Relaxed surfaces of Ba2Sr6Ni (Fm-3m)

Miller indices refer to the conventional cell with roughly a = 11.9 Å. A slab's termination, or an adsorbate's site, needn't be the most stable one. Unless it was free, the lattice is the bulk crystal's, which may come from another functional.

A (111) slab (4 Ba, 2 Ni and 12 Sr atoms), relaxed in PBEsol:
18
Lattice="8.4912 0 0 -4.2456 7.3536 0 0 0 26.1995" pbc="T T F"
Sr 0 2.371 8.027
Ba 4.246 2.451 7.951
Sr -2.192 6.168 8.027
Sr 2.192 6.168 8.027
Ni 0 0 9.634
Sr 2.056 1.187 11.309
Sr 6.435 1.187 11.309
Sr 4.246 4.979 11.309
Ba 0 4.902 11.374
Ba 0 0 14.826
Sr -2.056 3.715 14.89
Sr 2.056 3.715 14.89
Sr 0 7.277 14.89
Ni 0 4.902 16.566
Sr 0 2.531 18.172
Ba 4.246 2.451 18.248
Sr -2.053 6.088 18.172
Sr 2.053 6.088 18.172

A (110) slab (6 Ba, 3 Ni and 18 Sr atoms), relaxed in PBEsol:
27
Lattice="8.4912 0 0 0 12.0083 0 0 0 28.3901" pbc="T T F"
Sr 2.06 0 7.963
Sr 6.431 0 7.963
Ni 0 0 9.894
Sr 0 2.896 9.946
Ba 4.246 3.198 9.884
Ba 4.246 8.81 9.884
Sr 0 9.112 9.946
Sr 2.087 0 11.92
Sr 6.404 0 11.92
Sr 2.153 6.004 12.212
Sr 6.338 6.004 12.212
Ba 0 2.922 14.195
Sr 4.246 3.098 14.195
Ni 4.246 6.004 14.195
Sr 4.246 8.91 14.195
Ba 0 9.087 14.195
Sr 2.153 6.004 16.178
Sr 6.338 6.004 16.178
Sr 2.087 0 16.47
Sr 6.404 0 16.47
Sr 0 2.896 18.444
Sr 0 9.112 18.444
Ni 0 0 18.496
Ba 4.246 3.198 18.506
Ba 4.246 8.81 18.506
Sr 2.06 0 20.427
Sr 6.431 0 20.427

A (331) slab (8 Ba, 4 Ni and 24 Sr atoms), relaxed in PBEsol with the first 18 atoms held:
36
Lattice="8.4912 0 0 4.2456 18.506 0 0 0 28.0543" pbc="T T F"
Sr 2.049 2.418 11.89
Sr 6.442 2.418 11.89
Sr 4.246 11.587 11.985
Ba 8.491 11.688 11.961
Ni 4.246 8.766 12.65
Ba 8.491 5.844 13.338
Sr 4.246 5.945 13.315
Sr 6.442 15.114 13.41
Sr 10.541 15.114 13.41
Sr 2.196 9.236 14.645
Sr 6.295 9.236 14.645
Ba 0 0 14.716
Sr 8.491 18.405 14.74
Ni 8.491 15.584 15.405
Ba 4.246 12.662 16.093
Sr 8.491 12.763 16.07
Sr 2.049 3.426 16.165
Sr 6.442 3.426 16.165
Sr 2.049 1.454 8.001
Sr 6.442 1.454 8.001
Ba 4.246 4.84 9.226
Sr 8.491 4.723 9.264
Ni 8.491 1.916 9.889
Ba 8.491 17.413 10.593
Sr 4.246 17.62 10.587
Sr 2.197 8.261 10.709
Sr 6.294 8.261 10.709
Sr 6.443 16.089 17.345
Sr 10.54 16.089 17.345
Sr 8.491 6.73 17.467
Ba 4.246 6.937 17.461
Ni 8.491 3.928 18.165
Ba 4.246 1.004 18.828
Sr 8.491 1.121 18.79
Sr 2.049 4.39 20.054
Sr 6.442 4.39 20.054

A (211) slab (10 Ba, 5 Ni and 30 Sr atoms), relaxed in PBEsol with the first 23 atoms held:
45
Lattice="8.4912 0 0 0 20.799 0 0 0 30.4224" pbc="T T F"
Sr 0 19.126 12.633
Ba 4.246 8.666 12.718
Ni 4.246 13.866 12.718
Ba 4.246 19.066 12.718
Sr 0 8.606 12.802
Sr 2.196 15.539 13.901
Sr 6.295 15.539 13.901
Sr 2.049 5.26 13.986
Sr 6.442 5.26 13.986
Sr 4.246 12.193 15.084
Ba 0 1.733 15.169
Ni 0 6.933 15.169
Ba 0 12.133 15.169
Sr 4.246 1.673 15.254
Sr 2.049 8.606 16.352
Sr 6.442 8.606 16.352
Sr 2.196 19.126 16.437
Sr 6.295 19.126 16.437
Sr 0 5.26 17.535
Ni 4.246 0 17.62
Ba 4.246 5.2 17.62
Ba 4.246 15.599 17.62
Sr 0 15.539 17.705
Sr 0 1.77 7.988
Sr 2.051 19.267 9.133
Sr 6.44 19.267 9.133
Ni 0 0.106 10.239
Ba 0 15.679 10.287
Sr 4.246 15.612 10.42
Sr 2.042 1.717 11.458
Sr 6.45 1.717 11.458
Sr 2.19 12.23 11.586
Sr 6.301 12.23 11.586
Sr 2.185 1.621 18.769
Sr 6.306 1.621 18.769
Sr 2.04 12.156 18.836
Sr 6.451 12.156 18.836
Ba 0 8.484 19.948
Sr 4.246 19.049 19.921
Ni 0 13.794 20.078
Ba 0 18.974 20.068
Ba 4.246 8.841 20.323
Sr 2.059 15.382 21.215
Sr 6.432 15.382 21.215
Sr 0 11.971 22.239
